Relaxed structures: Im-3m Na(100) on P63mc MoN(10-10)

2 cells of Na(100) on 1 of MoN(10-10), with [011] along [0001]; the film is strained by −3.1% and −4.7% in the plane and +6.6% along its normal. The learned potential PET-MAD placed the film on the substrate, for up to three pairs of terminations. DFT then relaxed up to 6 Å on each side of the interface, with the rest of the substrate held and the rest of the film rigid, and the same atoms of each slab alone.

The interface (Mo24N24Na12), relaxed in r2SCAN+rVV10:
60
Lattice="5.6371 0 0 0 5.7333 0 0 0 40.32" pbc="T T F"
N 4.214 1.425 6.708
N 4.211 4.296 6.709
Mo 5.54 2.867 7.444
Mo 2.943 5.731 7.411
Mo 2.887 2.859 7.494
Mo 5.578 5.729 7.495
N 1.404 1.426 7.925
N 1.407 4.297 7.922
N 4.276 2.859 9.025
N 4.151 5.726 9.012
Mo 0.027 1.347 9.747
Mo 0.027 4.372 9.745
Mo 2.785 1.515 9.806
Mo 2.787 4.21 9.807
N 1.301 2.862 10.618
N 1.45 5.728 10.619
N 4.258 1.433 11.435
N 4.256 4.3 11.435
Mo 2.828 2.867 12.157
Mo 2.793 0 12.29
Mo 5.612 0 12.29
Mo 0.01 2.867 12.424
N 1.456 1.432 13.117
N 1.456 4.301 13.117
N 4.275 0 13.944
N 4.097 2.867 13.946
Mo 0.01 1.549 14.706
Mo 0.01 4.184 14.706
Mo 2.828 1.318 14.84
Mo 2.828 4.416 14.84
N 1.271 0 15.599
N 1.477 2.867 15.609
N 4.268 1.448 16.422
N 4.268 4.286 16.422
Mo 2.854 0.001 17.168
Mo 2.79 2.865 17.307
Mo 5.601 2.866 17.278
Mo 0 0 17.375
N 1.423 1.423 18.043
N 1.424 4.309 18.043
N 4.121 0.001 18.947
N 4.302 2.867 18.986
Mo 0.029 1.294 19.609
Mo 0.03 4.446 19.61
Mo 2.775 1.602 19.666
Mo 2.777 4.133 19.666
N 1.332 2.866 20.428
N 1.444 5.733 20.42
Na 5.39 2.871 22.356
Na 2.653 0.008 22.458
Na 5.396 0.012 24.746
Na 2.613 2.878 24.752
Na 2.576 0.015 26.945
Na 5.412 2.881 26.947
Na 5.397 0.016 29.322
Na 2.578 2.883 29.322
Na 2.57 0.005 31.541
Na 5.389 2.871 31.541
Na 5.391 0.008 33.794
Na 2.572 2.874 33.794

The strained slab of Im-3m Na(100) alone (Na12), relaxed in r2SCAN+rVV10:
12
Lattice="5.6371 0 0 0 5.7333 0 0 0 25.6" pbc="T T F"
Na 2.534 0.029 7.126
Na 5.353 2.895 7.126
Na 5.349 0.034 9.425
Na 2.533 2.902 9.427
Na 2.529 0.034 11.662
Na 5.349 2.901 11.664
Na 5.348 0.036 13.926
Na 2.53 2.902 13.926
Na 2.522 0.024 16.145
Na 5.34 2.891 16.145
Na 5.342 0.027 18.398
Na 2.524 2.894 18.398

The interface (Mo24N24Na12), relaxed in r2SCAN+rVV10:
60
Lattice="5.6371 0 0 0 5.7333 0 0 0 40.32" pbc="T T F"
N 4.26 2.861 6.719
N 4.222 5.728 6.707
Mo 5.546 1.385 7.46
Mo 2.896 1.468 7.472
Mo 2.896 4.26 7.471
Mo 5.545 4.346 7.458
N 1.39 2.864 7.936
N 1.437 5.729 7.94
N 4.235 1.429 9.022
N 4.244 4.292 9.022
Mo 2.782 2.87 9.719
Mo 0.046 0.001 9.753
Mo 0.021 2.856 9.835
Mo 2.799 5.723 9.757
N 1.449 1.425 10.626
N 1.438 4.301 10.626
N 4.111 2.866 11.448
N 4.286 5.732 11.436
Mo 0.01 1.549 12.231
Mo 0.01 4.184 12.231
Mo 2.828 1.318 12.365
Mo 2.828 4.416 12.365
N 1.278 0 13.125
N 1.456 2.867 13.127
N 4.275 1.435 13.954
N 4.275 4.299 13.954
Mo 2.828 0 14.647
Mo 2.793 2.867 14.78
Mo 5.612 2.867 14.78
Mo 0.01 0 14.914
N 1.44 1.444 15.608
N 1.47 4.3 15.614
N 4.118 0.032 16.431
N 4.265 2.89 16.427
Mo 5.625 4.412 17.226
Mo 0.03 1.402 17.261
Mo 2.858 1.536 17.324
Mo 2.837 4.256 17.351
N 1.466 0.033 18.028
N 1.333 2.907 18.052
N 4.174 1.407 19.014
N 4.336 4.271 18.992
Mo 0.064 0.089 19.631
Mo 2.805 2.955 19.601
Mo 2.785 5.574 19.612
Mo 0.076 2.648 19.694
N 1.513 1.42 20.446
N 1.38 4.289 20.413
Na 3.084 1.463 22.375
Na 0.297 4.368 22.491
Na 0.308 1.521 24.77
Na 3.2 4.378 24.758
Na 3.175 1.529 26.971
Na 0.397 4.401 26.968
Na 0.392 1.538 29.344
Na 3.21 4.405 29.344
Na 3.202 1.527 31.563
Na 0.384 4.394 31.563
Na 0.386 1.53 33.815
Na 3.204 4.396 33.815
